Relaxed surfaces of La3Mg3HfTaO12 (Ia-3)

Miller indices refer to the conventional cell with roughly a = 12.9 Å. A slab's termination, or an adsorbate's site, needn't be the most stable one. Unless it was free, the lattice is the bulk crystal's, which may come from another functional.

A (211) slab (8 Hf, 24 La, 24 Mg, 96 O and 8 Ta atoms), relaxed in r2SCAN with the first 62 atoms held:
160
Lattice="11.2132 0 0 0 18.3111 0 0 0 26.8182" pbc="T T F"
O 6.115 1.573 11.32
O 2.823 5.691 11.322
O 1.738 10.02 11.659
O 7.252 17.434 11.722
Mg 6.541 3.433 11.784
Mg 0.934 5.722 11.785
La 6.528 12.605 11.794
La 0.947 14.894 11.776
O 7.252 10.221 12.047
O 1.738 17.198 12.09
O 0.914 1.873 12.241
O 6.53 7.394 12.232
Hf 0 0 12.445
Ta 5.607 0 12.445
Mg 2.804 2.289 12.446
Mg 8.41 6.867 12.445
Hf 0 9.156 12.445
Ta 5.607 9.156 12.445
Mg 2.804 11.444 12.446
Mg 8.41 16.022 12.445
O 10.299 16.438 12.65
O 4.683 10.917 12.658
O 9.475 1.113 12.801
O 3.961 8.09 12.843
La 10.266 3.417 13.115
La 4.685 5.706 13.097
Mg 10.279 12.589 13.106
Mg 4.672 14.878 13.106
O 3.961 0.877 13.169
O 9.475 8.291 13.232
O 8.39 12.62 13.569
O 5.098 16.738 13.571
O 6.155 3.818 13.652
O 0.638 5.274 13.674
O 8.796 5.442 13.712
O 10.716 10.78 13.671
O 2.793 14.798 13.67
O 3.099 3.701 13.778
O 5.738 13.484 13.947
O 0.223 13.921 13.967
O 6.53 0.696 14.077
O 0.914 8.396 14.17
O 2.378 11.972 14.289
O 7.973 15.606 14.295
Mg 8.41 1.144 14.428
Mg 2.804 8.011 14.427
O 6.115 9.343 14.371
La 8.423 10.316 14.419
La 2.79 17.182 14.437
O 0.497 18.062 14.464
O 8.796 2.954 15.028
O 3.099 6.151 14.984
La 4.685 2.289 15.107
Ta 1.869 4.578 15.088
Hf 7.475 4.578 15.088
O 6.155 6.202 15.149
La 10.266 6.867 15.07
La 4.685 11.444 15.107
Ta 1.869 13.733 15.088
Hf 7.475 13.733 15.088
La 10.266 16.022 15.07
O 0.638 3.004 15.193
Mg 6.721 3.369 8.123
Mg 1.056 5.727 8.162
O 4.868 3.567 8.422
O 10.405 5.509 8.5
O 6.886 1.533 8.591
O 1.191 7.578 8.602
O 10.418 12.625 8.602
O 2.038 4.244 8.722
O 7.735 4.817 8.752
O 2.766 10.318 8.996
O 9.864 2.724 9.096
O 4.293 6.564 9.112
O 8.34 17.143 9.066
O 2.457 0.512 9.218
La 4.615 1.43 9.302
O 8.003 8.624 9.252
Mg 4.593 10.598 9.333
La 10.185 7.73 9.371
O 5.041 12.445 9.456
Mg 10.17 16.879 9.454
La 1.013 2.296 9.745
Hf 3.771 4.68 9.742
La 6.556 6.83 9.727
La 0.889 11.171 9.704
Ta 9.371 4.462 9.772
O 2.66 15.408 9.807
La 6.609 16.198 9.842
O 10.597 15.112 9.913
Ta 9.563 13.446 9.984
Hf 3.722 13.784 10.07
La 2.779 8.016 10.243
O 8.17 12.113 10.16
La 8.43 1.148 10.255
O 10.748 0.094 10.423
Mg 8.348 10.158 10.376
Mg 2.76 17.304 10.368
O 5.139 9.165 10.522
O 3.32 2.825 10.69
O 8.871 6.241 10.689
O 10.309 9.879 10.686
O 4.733 17.577 10.805
O 10.999 4.349 11.011
O 5.504 4.878 11.026
O 8.031 14.649 10.966
O 2.41 12.858 11.148
O 8.422 3.437 11.269
O 10.75 12.856 11.299
O 5.04 14.51 11.283
O 0.442 7.519 11.357
La 1.05 10.428 15.635
Mg 0.898 1.158 15.727
Mg 6.468 8.003 15.719
O 3.311 9.431 15.651
O 8.845 18.082 15.711
La 6.534 16.983 15.79
O 7.113 11.818 15.866
O 2.8 0.772 15.984
O 1.421 15.452 15.959
O 8.399 8.434 16.093
O 3.431 13.341 16.209
O 9.213 14.188 16.203
O 3.135 3.918 16.438
O 8.898 5.29 16.446
O 0.751 12.653 16.361
O 0.673 5.491 16.501
O 6.313 14.782 16.535
O 4.199 16.691 16.485
O 6.23 3.683 16.574
O 9.942 10.703 16.688
La 10.147 3.468 16.955
La 4.527 5.8 16.973
Mg 4.352 14.799 17.132
O 10.874 1.194 17.186
O 5.339 7.936 17.241
Mg 10.102 12.721 17.221
O 5.331 0.943 17.342
Ta 9.34 0.017 17.504
Hf 3.584 18.212 17.549
Ta 9.275 9.197 17.556
Hf 3.783 9.252 17.57
O 5.051 10.818 17.618
Mg 6.722 2.187 17.678
Mg 1.11 6.927 17.735
O 10.474 16.775 17.692
O 10.736 8.017 17.767
O 2.099 10.424 17.865
Mg 6.985 11.448 17.854
O 2.891 7.382 18.03
Mg 1.207 15.874 18.039
O 7.847 17.195 18.022
O 8.512 1.731 18.08
O 8.351 12.8 18.408
La 1.96 12.808 18.459
O 11.128 14.053 18.545
O 2.957 14.698 18.524
La 8.837 14.922 18.491
O 2.153 17.549 18.583
O 8.022 9.799 18.697
